Relaxed structures from a DFT study of a Ga vacancy near the interface of Al2O3 on GaN(0001)

They can include metastable forms and reference structures, such as a clean host or a free molecule. Learned potentials proposed many of the starting structures, and made any amorphous part.

A periodic cell (Al52Ga74H4N75O79, charge -3), relaxed in HSE06:
284
Lattice="11.4785 0 0 -0.4415 11.47 0 -0.3313 -0.3754 23.6772" pbc="T T T"
N 7.872 5.502 0.024
N 0.797 10.093 0.033
N 8.754 2.456 0.114
N 2.53 4.006 0.075
N 10.969 4.784 0.13
N 6.967 8.558 0.137
N 6.548 0.178 0.232
N 0.342 1.691 0.205
N 4.753 6.271 0.156
N 1.688 7.064 0.249
N 3.911 9.373 0.179
N 10.057 7.838 0.273
N 9.162 10.891 0.277
Ga 5.17 1.488 0.694
Ga 2.163 2.2 0.728
Ga 7.365 3.744 0.693
Ga 10.48 3.013 0.802
Ga 4.32 4.477 0.764
Ga 1.235 5.248 0.83
Ga 9.585 6.011 0.817
Ga 6.562 6.755 0.799
Ga 3.487 7.578 0.832
Ga 5.677 9.829 0.847
Ga 2.552 10.631 0.759
Ga 10.968 11.34 0.82
Ga 8.307 0.732 0.875
Ga 0.348 8.357 0.85
Ga 8.688 9.08 0.898
N 5.187 1.445 2.663
N 2.114 2.211 2.681
N 10.501 2.982 2.737
N 7.394 3.725 2.651
N 4.315 4.486 2.691
N 9.628 6.028 2.733
N 6.537 6.789 2.72
N 3.438 7.581 2.737
N 2.54 10.634 2.708
N 10.953 11.38 2.747
N 8.292 0.692 2.786
N 1.238 5.27 2.754
N 0.361 8.338 2.77
N 8.731 9.089 2.793
N 5.647 9.858 2.753
Ga 5.646 3.229 3.347
Ga 6.509 0.174 3.396
Ga 3.437 0.945 3.359
Ga 0.353 1.706 3.38
Ga 8.715 2.497 3.405
Ga 2.571 3.993 3.392
Ga 10.938 4.769 3.42
Ga 7.838 5.512 3.425
Ga 4.78 6.285 3.425
Ga 1.694 7.054 3.423
Ga 10.055 7.806 3.407
Ga 3.879 9.358 3.386
Ga 0.797 10.117 3.417
Ga 9.171 10.869 3.43
Ga 6.954 8.548 3.493
N 6.494 0.219 5.331
N 3.419 0.94 5.312
N 0.348 1.697 5.328
N 8.743 2.43 5.345
N 5.639 3.229 5.294
N 2.537 3.956 5.335
N 7.985 5.385 5.258
N 4.576 6.249 5.258
N 10.061 7.815 5.344
N 6.999 8.76 5.324
N 3.856 9.372 5.325
N 10.985 4.75 5.358
N 1.633 7.069 5.357
N 0.786 10.116 5.355
N 9.214 10.89 5.362
Ga 7.41 3.778 5.942
Ga 4.34 4.548 5.919
Ga 3.465 7.553 5.939
Ga 11.391 -0.076 5.996
Ga 8.283 0.658 5.96
Ga 5.185 1.474 5.953
Ga 2.1 2.205 5.979
Ga 10.496 2.978 5.97
Ga 1.252 5.27 5.98
Ga 9.57 6.022 5.952
Ga 0.324 8.325 5.99
Ga 8.7 9.07 5.969
Ga 5.653 9.849 5.954
Ga 2.552 10.627 5.977
N 8.29 0.67 7.928
N 5.167 1.467 7.91
N 2.092 2.203 7.949
N 10.516 2.956 7.947
N 7.411 3.733 7.911
N 4.31 4.511 7.88
N 9.621 6.025 7.921
N 3.414 7.589 7.907
N 8.777 9.106 7.935
N 5.619 9.907 7.919
N 2.53 10.637 7.934
N -0.071 -0.085 7.96
N 1.224 5.265 7.969
N 0.34 8.323 7.953
N 6.545 6.834 8.196
Ga 4.793 6.319 8.441
Ga 6.503 0.209 8.548
Ga 8.726 2.461 8.526
Ga 5.634 3.256 8.502
Ga 2.581 3.989 8.531
Ga 7.827 5.551 8.507
Ga 6.971 8.609 8.464
Ga 3.869 9.363 8.529
Ga 3.423 0.938 8.578
Ga 0.344 1.678 8.62
Ga 10.905 4.759 8.558
Ga 1.68 7.065 8.558
Ga 10.05 7.791 8.568
Ga 0.789 10.088 8.604
Ga 9.19 10.88 8.566
N 5.62 3.266 10.449
N 4.722 6.316 10.426
N 6.476 0.274 10.514
N 3.392 0.932 10.547
N 8.735 2.46 10.481
N 2.589 3.975 10.509
N 7.832 5.515 10.542
N 10.061 7.763 10.545
N 6.997 8.736 10.455
N 3.847 9.384 10.489
N 9.223 10.904 10.529
N 0.339 1.641 10.634
N 10.878 4.748 10.556
N 1.679 7.036 10.563
N 0.801 10.026 10.583
Ga 6.502 6.896 10.902
Ga 7.387 3.733 11.046
Ga 1.22 5.222 10.989
Ga 5.631 9.94 11.049
Ga 10.466 2.938 11.123
Ga 4.364 4.573 11.067
Ga 3.475 7.59 11.074
Ga 8.766 9.128 11.07
Ga 8.277 0.681 11.157
Ga 5.137 1.538 11.167
Ga 2.114 2.221 11.185
Ga 9.524 6.023 11.244
Ga 0.328 8.241 11.233
Ga 2.538 10.618 11.197
Ga -0.513 11.274 11.284
H 8.326 0.64 12.701
O 1.094 5.026 12.837
O 6.523 7.389 12.757
O 7.298 3.362 12.885
O 4.722 4.762 12.948
O 3.828 7.527 12.902
O 9.059 8.953 12.921
O 5.315 10.008 12.878
O 4.77 1.935 12.963
O 1.835 2.453 13.041
O 10.391 3.007 13.085
O -0.258 10.683 13.092
O 2.546 10.848 13.105
O 9.011 6.156 13.151
O 0.221 7.852 13.168
Al 8.067 7.664 13.563
Al 5.589 3.308 13.746
Al 0.514 3.578 13.773
Al 5.271 8.379 13.76
Al 8.72 2.914 13.875
Al 4.009 6.085 13.905
Al 0.827 6.374 13.928
Al 4.158 10.893 13.938
Al 10.549 9.168 14.057
Al 1.111 11.124 14.289
Al 2.849 2.389 14.51
O 8.641 1.343 14.751
O -0.299 5.247 14.833
O 2.412 6.196 14.772
O 6.971 8.599 14.819
Al 9.328 5.77 14.908
O 5.516 0.469 15.019
O 4.118 3.558 15.035
O 5.076 6.863 15.046
O 4.25 9.417 14.973
O 0.403 0.789 15.137
O 9.705 7.635 15.135
O 6.643 2.981 15.24
O 8.965 4.038 15.173
O 9.442 10.247 15.202
Al 10.135 0.501 15.338
O 3.03 0.758 15.25
O 0.719 9.639 15.251
O 1.349 3.14 15.351
Al 7.009 1.176 15.58
O 7.517 5.942 15.675
Al 7.966 9.623 15.903
Al 6.494 7.323 16.099
Al 7.466 4.221 16.293
Al 4.484 0.841 16.508
Al 2.406 6.472 16.519
O 7.247 11.073 16.525
Al 0.622 1.951 16.608
Al -0.184 5.047 16.627
Al 4.06 9.145 16.656
O 10.322 1.422 16.817
Al 4.353 3.941 16.75
O 2.57 8.205 16.848
Al 0.978 9.124 16.9
O 9.717 5.829 16.968
O 0.749 6.44 16.956
Al 9.63 7.618 17.016
O 7.972 8.276 17.061
O 6.152 1.418 17.204
O 3.829 2.358 17.344
O 5.325 8.048 17.34
O 5.93 4.505 17.394
O 3.246 5.212 17.419
O -0.041 3.527 17.494
O 10.78 8.903 17.455
O 3.973 10.741 17.455
O 8.517 3.809 17.769
Al 9.587 2.455 18.007
Al 7.163 0.342 18.052
O 1.457 1.352 18.084
O 1.56 9.858 18.483
O 8.508 1.174 18.727
Al 9.071 5.354 18.693
O 9.704 7.228 19.004
Al 3.375 2.343 19.052
Al 5.074 7.681 19.061
Al 10.267 9.288 19.141
Al 1.525 -0.017 19.203
Al 5.913 4.651 19.224
O 5.908 10.791 19.237
O 2.146 3.668 19.332
O 8.674 10.117 19.336
O -0.635 11.005 19.34
Al 0.317 3.462 19.374
O 10.728 4.963 19.413
Al 2.938 5.318 19.375
O 4.657 6.015 19.413
O 3.746 8.812 19.407
Al 4.085 10.65 19.35
O 10.565 2.192 19.498
O 1.693 6.643 19.475
O 3.392 0.602 19.583
Al 9.858 0.497 19.675
O 4.843 3.283 19.702
O 7.559 5.208 19.706
Al 1.946 8.448 19.656
Al -0.186 6.659 19.805
O 6.498 8.101 19.929
Al 7.113 9.689 19.867
O 0.125 8.488 20.079
O 1.587 -0.275 21.134
O 6.755 2.111 21.339
O 0.547 3.638 21.294
O 3.067 5.122 21.291
O 3.974 10.624 21.307
O 9.314 0.627 21.401
O 3.397 2.283 21.51
O 5.823 4.793 21.517
O 10.779 6.307 21.539
O 2.047 8.667 21.464
Al 5.268 2.956 21.601
O 8.983 3.859 21.581
O 7.247 9.76 21.627
Al 3.163 0.455 21.695
Al 7.621 5.137 21.682
O 8.029 6.931 21.711
O 4.829 7.649 21.724
O 10.028 9.267 21.713
Al 0.484 9.603 21.779
Al 8.36 2.14 21.92
Al 2.24 3.646 21.88
Al 10.622 4.517 21.943
Al 6.636 8.071 21.902
Al 4.487 5.902 21.991
Al 3.669 9.011 22.02
Al 9.637 7.526 22.138
Al 8.767 10.479 22.148
H 6.258 -0.226 22.892
H -0.014 1.297 22.865
H 1.346 6.709 22.909
N 3.098 0.519 23.649
N 5.264 2.87 23.629

A periodic cell (Al104Ga149H8N150O158, charge +4, net moment 1 μB), relaxed in HSE06:
569
Lattice="11.037 11.47 0 -11.92 11.47 0 -0.3313 -0.3754 23.6772" pbc="T T T"
N -3.616 5.495 0.047
N 0.796 10.082 0.042
N -6.348 14.714 -0.002
N 0.349 21.569 0.046
N 2.537 4.012 0.101
N -0.52 4.784 0.132
N -3.174 13.919 0.097
N 8.303 13.922 0.125
N 2.091 15.468 0.064
N -0.955 16.249 0.092
N 0.336 1.688 0.212
N 4.735 6.272 0.197
N -4.519 8.553 0.151
N 6.962 8.568 0.172
N -7.58 9.366 0.178
N 3.91 9.359 0.219
N -5.386 11.645 0.236
N -0.103 13.154 0.189
N 4.305 17.735 0.164
N 1.688 7.064 0.285
N -1.433 7.829 0.295
N -2.321 10.883 0.272
N 9.149 10.877 0.312
N 6.099 11.635 0.264
N 1.238 18.536 0.254
N -1.876 19.322 0.312
Ga -4.589 15.123 0.646
N -4.059 16.967 0.601
Ga -8.932 10.629 0.732
Ga 2.539 10.63 0.739
Ga -6.775 12.943 0.666
Ga 4.718 12.955 0.674
Ga -9.764 13.67 0.707
Ga 1.723 13.662 0.686
Ga -1.435 14.472 0.749
Ga 6.915 15.207 0.672
Ga 3.876 15.938 0.736
Ga -1.005 3.013 0.775
Ga 4.31 4.479 0.777
Ga 1.22 5.242 0.808
Ga -1.903 6.001 0.8
Ga -4.923 6.747 0.762
Ga 6.489 6.818 0.779
Ga 0.335 8.357 0.836
Ga -5.815 9.821 0.815
Ga -0.512 11.33 0.784
Ga -3.616 12.179 0.836
Ga 0.805 16.706 0.775
Ga -2.23 17.501 0.798
Ga 3.045 19.043 0.807
Ga -0.083 19.845 0.83
Ga -0.958 22.811 0.809
Ga 3.47 7.579 0.852
Ga -2.796 9.076 0.873
Ga 8.671 9.088 0.921
Ga 5.664 9.837 0.859
Ga 7.86 12.206 0.864
N 2.115 2.218 2.69
N -0.976 2.974 2.731
N -4.946 6.785 2.728
N -8.943 10.624 2.705
N 2.538 10.625 2.712
N -0.523 11.371 2.734
N -6.746 12.907 2.671
N 4.748 12.903 2.674
N 1.675 13.671 2.666
N -1.411 14.438 2.715
N -4.536 15.095 2.723
N 6.96 15.195 2.678
N 3.875 15.958 2.706
N 0.801 16.729 2.731
Ga -4.056 16.924 2.671
N 4.329 4.53 2.788
N 1.233 5.266 2.758
N -1.862 6.011 2.755
N 6.516 6.795 2.786
N 3.459 7.555 2.819
N 0.361 8.328 2.777
N -2.753 9.08 2.801
N 5.659 9.829 2.824
N -5.833 9.853 2.758
N 10.938 11.372 2.76
N -3.625 12.14 2.772
N 7.846 12.156 2.796
N -2.238 17.489 2.811
N 2.996 19.034 2.751
N -0.091 19.806 2.775
N 8.68 9.063 2.882
Ga -8.5 12.403 3.332
Ga 2.993 12.41 3.337
Ga -0.074 13.155 3.345
Ga -6.295 14.665 3.326
Ga 5.207 14.685 3.324
Ga 2.127 15.441 3.34
Ga 4.327 17.742 3.345
Ga 0.348 1.705 3.362
Ga 2.549 3.992 3.374
Ga -0.538 4.75 3.389
Ga -3.636 5.498 3.354
Ga 4.808 6.308 3.402
Ga 1.668 7.042 3.401
Ga -1.42 7.795 3.384
Ga -4.521 8.562 3.393
Ga -7.61 9.357 3.36
Ga 3.851 9.376 3.381
Ga 0.792 10.111 3.398
Ga -2.291 10.862 3.38
Ga 9.165 10.881 3.412
Ga -5.412 11.646 3.35
Ga 6.068 11.658 3.373
Ga -3.166 13.913 3.352
Ga 8.287 13.958 3.373
Ga -0.94 16.196 3.372
Ga 1.24 18.513 3.376
Ga -1.85 19.28 3.386
Ga 0.355 21.592 3.392
Ga 6.919 8.511 3.461
N 0.349 1.696 5.324
N 2.604 4.042 5.341
N -0.519 4.748 5.347
N -3.623 5.512 5.31
N -1.405 7.798 5.338
N -4.51 8.588 5.34
N -7.618 9.364 5.316
N 3.829 9.397 5.334
N 0.776 10.106 5.346
N -2.282 10.862 5.335
N 6.081 11.624 5.328
N -5.402 11.662 5.312
N -8.512 12.416 5.297
N 2.984 12.416 5.301
N -0.086 13.157 5.311
N -3.141 13.918 5.32
N 8.304 13.926 5.333
N -6.286 14.711 5.298
N 5.214 14.686 5.29
N 2.12 15.445 5.306
N -0.943 16.186 5.338
N 4.32 17.76 5.304
N 1.217 18.514 5.336
N -1.864 19.288 5.346
N 0.336 21.594 5.34
N 1.696 7.043 5.354
N 9.136 10.818 5.368
N 5.043 6.523 5.522
N 6.757 8.297 5.533
Ga -4.942 6.791 5.946
Ga -8.031 7.57 5.945
Ga 3.897 15.968 5.922
Ga 2.106 2.221 5.981
Ga -0.971 2.968 5.988
Ga -4.064 3.737 5.954
Ga 1.226 5.271 6.008
Ga -1.865 6.018 5.97
Ga 3.382 7.67 6.009
Ga 0.337 8.326 5.995
Ga -2.729 9.071 5.973
Ga -5.845 9.857 5.952
Ga 5.535 9.92 6.008
Ga -8.935 10.633 5.974
Ga 2.504 10.671 5.99
Ga -0.53 11.381 5.997
Ga 10.935 11.388 5.999
Ga -3.618 12.073 5.965
Ga 7.841 12.153 5.979
Ga -6.774 12.865 5.955
Ga 4.741 12.928 5.953
Ga 1.67 13.674 5.975
Ga -1.375 14.404 6.003
Ga -4.585 14.831 6.034
Ga -7.555 15.99 5.989
Ga 0.869 16.721 5.993
Ga -0.039 19.836 5.995
Ga -3.176 20.516 6.041
N 6.208 7.115 6.113
Ga -1.916 17.584 6.07
N 6.41 6.93 7.514
N -0.081 -0.091 7.947
N 2.095 2.213 7.933
N -0.962 2.958 7.943
N -4.066 3.745 7.9
N 4.308 4.531 7.888
N -1.873 6.026 7.918
N -4.939 6.819 7.889
N -8.056 7.58 7.891
N 3.386 7.617 7.922
N 0.334 8.325 7.944
N -2.719 9.098 7.92
N 8.752 9.092 7.943
N -5.85 9.889 7.896
N 5.592 9.921 7.919
N -8.95 10.636 7.917
N 2.51 10.654 7.931
N -0.526 11.385 7.949
N 7.845 12.146 7.923
N -3.633 12.15 7.907
N -6.748 12.932 7.888
N 4.724 12.936 7.895
N 1.648 13.683 7.932
N -1.398 14.428 7.942
N -4.517 15.224 7.861
N 3.867 15.99 7.863
N -2.314 17.506 7.893
N -0.101 19.789 7.935
N 1.212 5.272 7.968
N 0.769 16.74 7.952
Ga -6.708 6.306 8.489
Ga 4.695 6.329 8.451
Ga -4.505 8.617 8.515
Ga 6.952 8.704 8.486
Ga -7.616 9.368 8.539
Ga -6.322 14.702 8.526
Ga 5.193 14.721 8.509
Ga -4.079 17.004 8.451
Ga 0.341 1.68 8.636
Ga -2.744 2.469 8.551
Ga 2.542 3.985 8.56
Ga -0.586 4.754 8.593
Ga -3.639 5.534 8.562
Ga 1.635 7.067 8.603
Ga -1.426 7.791 8.594
Ga 3.824 9.406 8.579
Ga -10.687 10.099 8.623
Ga 0.773 10.092 8.631
Ga -2.285 10.874 8.59
Ga 9.193 10.913 8.596
Ga -5.414 11.667 8.559
Ga 6.063 11.719 8.576
Ga -8.511 12.405 8.59
Ga 2.974 12.422 8.599
Ga -0.079 13.133 8.647
Ga -3.152 13.904 8.557
Ga 2.139 15.452 8.552
Ga -0.99 16.197 8.608
Ga 1.245 18.537 8.583
Ga -1.843 19.297 8.621
N -6.696 6.325 10.408
N 4.8 6.345 10.351
N -4.49 8.675 10.442
N 6.976 8.67 10.394
N -6.288 14.74 10.416
N 5.189 14.733 10.428
N -4.127 17.044 10.395
N -2.739 2.463 10.48
N 2.601 3.991 10.506
N -3.664 5.539 10.519
N -1.41 7.761 10.542
N -7.627 9.383 10.472
N 3.842 9.395 10.494
N -2.267 10.899 10.532
N 9.214 10.894 10.526
N -5.434 11.727 10.496
N 6.046 11.729 10.507
N -8.524 12.406 10.531
N 2.953 12.409 10.545
N -3.181 13.949 10.46
N 2.157 15.455 10.501
N -1.051 16.227 10.547
N -1.85 19.235 10.535
N 0.343 1.644 10.622
N -0.604 4.751 10.559
N 1.696 7.037 10.568
N -10.679 10.027 10.574
N 0.797 10.027 10.587
N -0.096 13.115 10.63
N 1.256 18.511 10.551
Ga 1.215 5.225 11.023
Ga -4.53 15.214 11.017
Ga 0.791 16.7 11.006
Ga -4.089 3.728 11.062
Ga 4.375 4.576 11.056
Ga -4.964 6.876 11.072
Ga 6.507 6.893 11.053
Ga -7.98 7.594 11.087
Ga 3.485 7.603 11.078
Ga -2.709 9.114 11.102
Ga 8.767 9.123 11.088
Ga -5.847 9.922 11.062
Ga 5.62 9.94 11.063
Ga 3.939 16.034 11.078
Ga 2.12 2.222 11.209
Ga -1.008 2.938 11.157
Ga -8.938 10.619 11.209
Ga 2.525 10.633 11.231
Ga -3.645 12.155 11.166
Ga 7.838 12.159 11.185
Ga -6.774 12.993 11.159
Ga 4.705 13.005 11.175
Ga 1.683 13.698 11.223
Ga -1.441 14.404 11.151
Ga -2.393 17.506 11.247
Ga -1.948 6.028 11.284
Ga 0.33 8.246 11.273
Ga -11.987 11.283 11.304
Ga -0.515 11.276 11.317
Ga -0.092 19.719 11.264
H 7.884 12.094 12.72
H -3.606 12.174 12.704
O 1.096 5.04 12.847
O -4.881 7.395 12.829
O 6.608 7.412 12.798
O -4.599 14.883 12.828
O 0.662 16.511 12.822
O -7.584 7.506 12.881
O 3.908 7.507 12.86
O -2.395 8.969 12.924
O -6.144 9.991 12.871
O 5.342 10.003 12.872
O -7.126 13.434 12.907
O 4.369 13.395 12.943
O 6.872 14.84 12.877
O 4.322 16.238 12.92
O -7.141 16.275 12.883
O -2.837 20.442 12.902
O 1.823 2.465 13.036
O -1.091 3.014 13.084
O -2.439 6.14 13.138
O -0.24 10.716 13.103
O -8.919 10.838 13.085
O 2.562 10.844 13.106
O 1.395 13.946 13.055
O -1.529 14.479 13.061
O -2.895 17.606 13.082
O -0.681 22.189 13.089
O 0.23 7.859 13.168
O -0.207 19.33 13.15
Al -3.327 7.679 13.67
Al -6.32 14.791 13.709
Al -3.761 19.153 13.655
Al 0.497 3.604 13.8
Al -6.168 8.378 13.809
Al 5.309 8.392 13.801
Al 5.158 14.768 13.755
Al 0.06 15.076 13.785
Al -2.763 2.909 13.901
Al 4.034 6.081 13.905
Al -7.315 10.871 13.936
Al 4.176 10.904 13.943
Al -3.213 14.361 13.858
Al 3.602 17.541 13.914
Al 0.414 17.858 13.931
Al 0.835 6.387 13.955
Al -0.902 9.208 14.084
Al -1.34 20.689 14.065
Al -10.345 11.147 14.312
Al 1.137 11.139 14.33
Al -9.093 13.867 14.513
Al 2.379 13.88 14.556
O -3.259 12.795 14.735
O 2.001 17.668 14.749
O -0.286 5.236 14.838
O 2.441 6.214 14.752
O 6.98 8.626 14.832
O 8.214 12.803 14.757
O -0.726 16.698 14.784
Al -2.142 5.743 14.923
O -4.505 8.621 14.852
O -7.811 15.069 14.947
Al -2.569 17.203 14.878
O 5.104 6.87 15.032
O -7.221 9.413 14.972
O 4.266 9.423 14.966
O -6.396 11.941 14.982
O 5.091 11.945 15.021
O 3.676 15.052 15.009
O -6.385 6.864 15.055
O -1.833 7.629 15.107
O -2.946 15.491 15.133
O -2.274 19.089 15.063
O 0.419 0.784 15.191
O -2.504 4.027 15.191
O 0.71 9.623 15.244
O -2.03 10.25 15.219
O 9.45 10.252 15.208
O -8.882 12.216 15.205
O 2.595 12.225 15.235
O -0.018 12.259 15.186
O -5.252 14.433 15.16
O 6.218 14.449 15.229
O 0.27 21.096 15.221
O 1.359 3.146 15.354
Al -1.77 11.974 15.367
Al 9.704 11.981 15.382
O 0.889 14.634 15.367
Al -4.898 12.63 15.56
Al 6.583 12.646 15.597
O -4.378 17.417 15.626
O -3.945 5.948 15.669
Al -3.51 9.639 15.936
Al 7.969 9.644 15.928
Al -4.972 7.326 16.129
Al 6.517 7.326 16.104
Al -4.454 15.684 16.22
Al -4.016 4.227 16.297
Al 2.427 6.506 16.502
O -4.232 11.093 16.534
Al -7.418 12.307 16.474
Al 4.061 12.313 16.51
Al 1.996 17.962 16.498
Al 0.624 1.995 16.639
Al -0.155 5.089 16.644
O 7.265 11.091 16.556
Al -0.559 16.511 16.579
Al -7.404 9.157 16.662
Al 4.084 9.164 16.656
Al 0.178 13.441 16.65
Al -7.621 15.431 16.667
Al 3.904 15.424 16.739
O -1.145 1.467 16.846
O -8.89 8.218 16.843
O 2.605 8.223 16.846
O -1.596 12.915 16.839
O 0.749 6.534 16.876
Al 0.975 9.077 16.898
O -2.158 17.277 16.897
O 0.314 17.962 16.851
Al 0.541 20.561 16.873
O -1.745 5.836 16.978
Al -1.863 7.619 17.027
Al -2.291 19.067 16.989
O -3.51 8.283 17.086
O -3.937 19.737 17.055
O -5.773 12.912 17.171
O 5.712 12.902 17.213
O -8.11 13.84 17.25
O 5.345 8.053 17.341
O 3.371 13.833 17.301
O -6.026 15.98 17.257
O 3.221 5.212 17.401
O -6.155 8.053 17.354
O -0.713 8.904 17.45
O 5.479 15.989 17.377
O 2.784 16.682 17.419
O -1.149 20.359 17.415
O 0.02 3.581 17.517
O -7.508 10.758 17.452
O 3.989 10.75 17.467
O -0.445 15.035 17.516
O -3.419 15.278 17.715
O -2.972 3.827 17.782
Al -1.934 2.458 18.038
Al -2.386 13.91 18.018
Al -4.792 11.829 18.051
Al 6.706 11.822 18.078
O -10.391 12.893 18.134
O 1.048 12.875 18.151
O 1.558 9.844 18.484
O -9.942 9.855 18.468
Al -2.82 16.816 18.587
Al -2.419 5.365 18.709
O -3.447 12.643 18.748
O 8.054 12.642 18.764
Al -8.69 13.775 18.912
O -2.233 18.632 18.949
O -1.779 7.23 19.023
Al 2.864 13.789 18.993
Al -6.078 16.101 19.035
Al -6.419 7.681 19.069
Al 5.084 7.683 19.055
Al -1.209 9.298 19.133
Al -1.626 20.817 19.076
O -5.583 10.797 19.239
Al 1.086 11.439 19.215
Al -10.384 11.453 19.207
Al 5.447 16.111 19.202
O 5.919 10.771 19.256
O -0.636 11.018 19.328
O -1.072 22.522 19.288
Al 0.304 3.484 19.39
O 2.132 3.686 19.363
Al 2.934 5.319 19.375
O -6.84 6.013 19.431
O 4.664 6.008 19.394
O -7.751 8.815 19.429
O 3.758 8.805 19.439
O -2.799 10.123 19.384
O 8.699 10.105 19.382
Al 4.096 10.645 19.361
Al -7.398 10.653 19.351
Al -0.137 14.914 19.375
O 1.692 15.144 19.377
Al 2.474 16.795 19.373
O 1.202 18.112 19.448
O -0.923 2.212 19.51
O -0.776 4.966 19.47
O 1.679 6.638 19.469
O -1.396 13.671 19.501
O -1.247 16.4 19.483
O -4.43 16.694 19.532
O -8.535 12.08 19.6
O 2.956 12.063 19.609
Al 1.478 19.915 19.643
O -3.946 5.204 19.716
Al 1.949 8.444 19.661
Al -2.075 11.961 19.673
Al 9.42 11.985 19.697
O 4.37 14.743 19.683
O -7.116 14.778 19.651
Al -0.197 6.67 19.832
Al -0.663 18.132 19.798
O -4.997 8.104 19.946
Al -4.379 9.694 19.868
Al 7.126 9.673 19.878
O 6.506 8.076 19.963
O 0.122 8.502 20.098
O -0.364 19.974 20.067
O -10.349 11.191 21.137
O 1.144 11.178 21.145
O 0.547 3.632 21.326
O 3.09 5.12 21.312
O -7.516 10.624 21.321
O 3.985 10.614 21.34
O -5.203 13.587 21.344
O 0.078 15.076 21.31
Al -4.318 16.614 21.304
O 2.589 16.615 21.304
O -2.619 12.106 21.41
O 8.882 12.092 21.432
O 6.293 13.557 21.365
O -9.465 8.649 21.465
O 2.045 8.639 21.488
Al -6.696 14.435 21.508
O 5.36 16.241 21.543
O -2.515 3.855 21.6
O -0.692 6.319 21.574
O -4.252 9.762 21.641
O 2.965 13.749 21.55
O -8.499 13.762 21.562
Al 4.801 14.411 21.553
O -3.025 15.384 21.594
O -6.044 16.271 21.621
O -1.161 17.799 21.552
Al -3.879 5.128 21.651
O -3.465 6.92 21.736
O -6.66 7.644 21.748
O -1.453 9.257 21.747
O 7.26 9.725 21.653
Al -8.759 11.931 21.665
Al 2.728 11.92 21.668
O 4.834 7.636 21.775
Al 0.477 9.583 21.761
Al 1.79 15.108 21.836
O -3.926 18.304 21.788
O -1.896 20.72 21.779
Al 0.024 21.065 21.765
Al 2.246 3.644 21.87
Al -0.87 4.521 21.918
Al -4.856 8.069 21.883
Al 6.623 8.055 21.898
Al -3.591 13.6 21.884
Al 7.905 13.605 21.912
Al -1.325 16 21.864
Al 4.498 5.895 22.005
Al -7.831 9.001 21.991
Al 3.664 9.003 22.025
Al 4.031 17.365 21.972
Al -1.856 7.523 22.142
Al -2.719 10.471 22.124
Al 8.767 10.471 22.16
Al -2.305 18.993 22.156
H -0.452 12.757 22.846
H -0.016 1.289 22.87
H 1.367 6.724 22.944
H -5.684 11.231 22.894
H 5.799 11.215 22.922
H 0.908 18.195 22.913
N -8.837 11.987 23.655
N 2.656 11.977 23.655
N 4.822 14.329 23.661
